Relaxed structures: Bi2Te2S on BiTeCl

In the stack, the two sheets are strained by up to about 3% to share a cell.

The stack (Bi21Cl7S7Te21), relaxed in r2SCAN+rVV10:
56
Lattice="11.2319 0 0 5.616 9.7271 0 0 0 27.8884" pbc="T T F"
Te 2.404 0.465 6.999
Te 9.627 1.848 6.999
Te 5.617 3.243 7
Te 12.838 4.632 6.999
Te 8.825 6.021 6.999
Te 4.816 7.412 6.999
Te 12.032 8.802 6.999
Bi 0.001 -0.001 8.769
Bi 7.222 1.39 8.772
Bi 3.21 2.775 8.767
Bi 10.427 4.168 8.76
Bi 6.417 5.56 8.769
Bi 13.642 6.95 8.76
Bi 9.626 8.34 8.764
Cl 4.806 0.925 10.4
Cl 12.053 2.315 10.384
Cl 8.028 3.693 10.395
Cl 4.016 5.113 10.383
Cl 11.222 6.479 10.351
Cl 7.216 7.866 10.403
Cl 14.431 9.273 10.396
Te 6.733 1.098 13.827
Te 10.726 2.489 13.841
Te 3.514 3.864 13.84
Te 7.529 5.272 13.833
Te 15.558 8.035 13.832
Te 8.336 9.439 13.828
Te 11.549 6.658 13.867
Bi 0.311 0.168 15.613
Bi 4.321 1.559 15.611
Bi 8.332 2.947 15.612
Bi 12.346 4.334 15.626
Bi 5.126 5.73 15.614
Bi 9.13 7.121 15.62
Bi 13.151 8.512 15.621
S 9.137 0.634 17.368
S 1.914 2.02 17.363
S 5.925 3.414 17.373
S 9.937 4.8 17.369
S 13.947 6.194 17.367
S 6.727 7.58 17.363
S 10.741 8.973 17.369
Bi 6.727 1.098 19.107
Bi 10.739 2.487 19.11
Bi 3.522 3.876 19.108
Bi 7.531 5.262 19.109
Bi 11.541 6.655 19.109
Bi 15.553 8.044 19.11
Bi 8.334 9.434 19.11
Te 0.31 0.17 20.888
Te 4.321 1.559 20.887
Te 8.333 2.95 20.888
Te 12.344 4.339 20.888
Te 5.124 5.728 20.888
Te 9.135 7.119 20.888
Te 13.147 8.507 20.887
